Relaxed surfaces of Y8Si11 (Imm2)

Miller indices refer to the conventional cell with roughly a = 4.2 Å, b = 7.7 Å, c = 23.9 Å. A slab's termination, or an adsorbate's site, needn't be the most stable one. Unless it was free, the lattice is the bulk crystal's, which may come from another functional.

A (001) slab (11 Si and 8 Y atoms), relaxed in r2SCAN with the first 7 atoms held:
19
Lattice="4.2333 0 0 0 7.6708 0 0 0 24.9934" pbc="T T F"
Y 0 0 10.731
Y 0 3.835 10.842
Si 2.117 1.559 12.14
Si 2.117 6.112 12.14
Si 2.117 3.835 12.922
Y 0 1.968 14.182
Y 0 5.703 14.182
Y 0 1.919 7.729
Y 0 5.752 7.729
Si 2.117 3.835 8.106
Si 2.117 0 8.326
Si 2.117 1.968 9.745
Si 2.117 5.703 9.745
Si 2.117 0 15.092
Si 2.117 3.835 15.275
Si 2.117 1.898 16.709
Si 2.117 5.772 16.709
Y 0 0 17.186
Y 0 3.835 17.281

A (123) slab (44 Si and 32 Y atoms), relaxed in r2SCAN with the first 30 atoms held:
76
Lattice="11.4248 0 0 -1.0066 12.7397 0 0 0 25.8216" pbc="T T F"
Si -0.312 4.648 11.559
Si 5.462 4.626 11.623
Si 1.007 0.638 11.679
Y 8.288 5.229 11.801
Y 2.575 5.28 11.819
Si 1.272 9.926 11.943
Si 7.016 9.915 11.976
Y 3.829 1.838 12.066
Y 9.609 1.813 12.136
Y 4.144 10.837 12.285
Y 9.856 10.942 12.322
Si 6.719 2.658 12.396
Si 1.007 2.857 12.467
Si 6.759 12.254 12.506
Y -0.283 7.459 12.591
Y 5.433 7.457 12.595
Si 8.288 8.038 12.799
Si 2.575 8.083 12.815
Si 1.529 12.076 13.007
Si 7.976 3.697 14.238
Si 2.325 3.674 14.301
Si 8.288 12.426 14.357
Y 5.15 4.277 14.48
Y 10.863 4.328 14.498
Si 9.559 8.975 14.621
Y 0.692 0.887 14.744
Si 3.878 8.964 14.654
Y 6.472 0.862 14.814
Y 1.007 9.886 14.963
Y 6.719 9.99 15
Si 3.98 1.588 8.88
Si 2.747 5.525 8.869
Si 8.423 5.499 8.854
Si 9.512 1.584 8.983
Y -0.051 6.213 9.108
Si 4.269 10.784 9.144
Y 5.644 6.205 9.167
Si 9.898 10.683 9.187
Y 1.274 2.745 9.533
Y 6.915 2.755 9.508
Si 11.224 0.177 9.643
Si 9.894 3.806 9.561
Si 4.134 3.797 9.685
Y 7.206 11.819 9.694
Y 1.576 11.863 9.774
Y 8.541 8.329 9.949
Y 2.844 8.366 9.916
Si 0.022 9.086 9.996
Si 5.509 0.225 10.06
Si 5.717 9.129 10.068
Si 3.6 1.748 15.07
Si 9.318 1.936 15.079
Si 3.737 11.254 15.236
Y 2.322 6.479 15.281
Y 8.022 6.477 15.263
Si -0.53 7.117 15.448
Si 5.205 7.125 15.497
Si 10.582 2.621 17.042
Si 4.848 2.682 17.011
Si -0.709 11.5 16.972
Y 7.746 3.409 17.138
Y 2.048 3.371 17.159
Si 5.201 11.522 17.189
Y 9.07 0.017 17.273
Y 2.368 12.641 17.347
Si 0.741 7.962 17.423
Si 6.486 8.067 17.408
Y 9.416 8.905 17.509
Y 3.594 9.061 17.514
Si 6.345 1.02 17.83
Si 0.622 0.952 17.88
Y 4.972 5.627 17.948
Y 10.653 5.553 17.921
Si 0.887 10.186 18.148
Si 2.152 6.233 18.211
Si 7.865 6.247 18.173

A (011) slab (22 Si and 16 Y atoms), relaxed in r2SCAN with the first 17 atoms held:
38
Lattice="4.2333 0 0 2.1167 12.6029 0 0 0 30.1478" pbc="T T F"
Y 2.117 7.472 11.997
Si 2.117 0.518 12.582
Y 2.117 11.051 12.814
Si 2.117 4.638 12.902
Y 4.233 2.334 13.638
Si 4.233 8.719 13.659
Y 4.233 5.854 14.529
Si 4.233 10.808 14.957
Si 2.117 3.852 15.191
Si 2.117 1.467 15.552
Y 2.117 8.691 15.634
Si 2.117 5.851 16.541
Y 2.117 12.249 16.563
Si 4.233 9.858 17.226
Y 4.233 3.396 17.325
Si 2.117 1.415 17.958
Y 4.233 7.02 18.178
Si 4.233 8.114 7.671
Y 2.117 6.311 8.251
Si 4.233 11.969 8.401
Y 2.117 9.916 9.079
Si 2.117 3.341 9.206
Y 4.233 1.077 9.839
Si 4.233 7.499 9.928
Si 4.233 11.668 10.659
Y 4.233 4.674 10.809
Si 2.117 2.672 11.445
Si 4.233 9.431 11.381
Si 4.233 11.764 18.69
Si 2.117 5.045 18.816
Y 2.117 9.832 19.332
Si 2.117 2.893 19.868
Y 4.233 0.739 20.093
Si 2.117 7.022 20.226
Y 4.233 4.787 20.952
Si 4.233 11.246 20.957
Y 4.233 8.195 21.904
Si 2.117 6.322 22.474

A (010) slab (33 Si and 24 Y atoms), relaxed in r2SCAN with the first 19 atoms held:
57
Lattice="4.2333 0 0 0 24.0103 0 0 0 25.2474" pbc="T T F"
Si 2.117 22.602 11.485
Y 0 3.081 11.847
Y 2.117 8.554 11.794
Si 0 12.978 11.821
Y 2.117 15.086 11.842
Si 2.117 18.08 11.799
Si 2.117 0.973 11.868
Si 0 6.075 11.89
Y 0 20.559 11.894
Si 0 10.596 12.203
Si 2.117 2.466 13.762
Y 2.117 5.447 13.762
Si 0 7.671 13.762
Y 2.117 12.005 13.762
Si 0 14.424 13.762
Y 0 17.398 13.762
Si 2.117 19.464 13.762
Si 2.117 21.819 13.762
Y 0 23.899 13.762
Si 0 10.712 7.791
Si 2.117 1.144 7.918
Y 0 3.066 7.948
Si 0 6.264 7.896
Si 0 13.109 7.859
Si 2.117 18.177 7.926
Y 2.117 15.08 7.951
Y 0 20.29 7.977
Y 2.117 8.56 8.081
Si 2.117 21.937 9.108
Y 2.117 11.937 9.811
Y 0 23.968 9.815
Si 2.117 2.419 9.903
Y 2.117 5.392 9.874
Si 0 7.432 9.908
Si 0 9.796 9.945
Si 0 14.408 9.871
Y 0 17.389 9.888
Si 2.117 19.545 9.864
Si 0 10.652 15.464
Si 2.117 1.009 15.668
Y 0 3.116 15.691
Si 0 6.14 15.695
Si 0 13.018 15.73
Si 2.117 18.051 15.726
Y 0 20.518 15.735
Y 2.117 8.53 15.845
Y 2.117 15.091 15.752
Si 2.117 22.634 16.122
Y 0 0.159 17.5
Y 2.117 11.911 17.503
Y 2.117 5.421 17.617
Si 2.117 2.265 17.663
Si 0 7.403 17.742
Si 0 9.824 17.702
Si 0 14.245 17.714
Y 0 17.42 17.67
Si 2.117 19.344 17.682
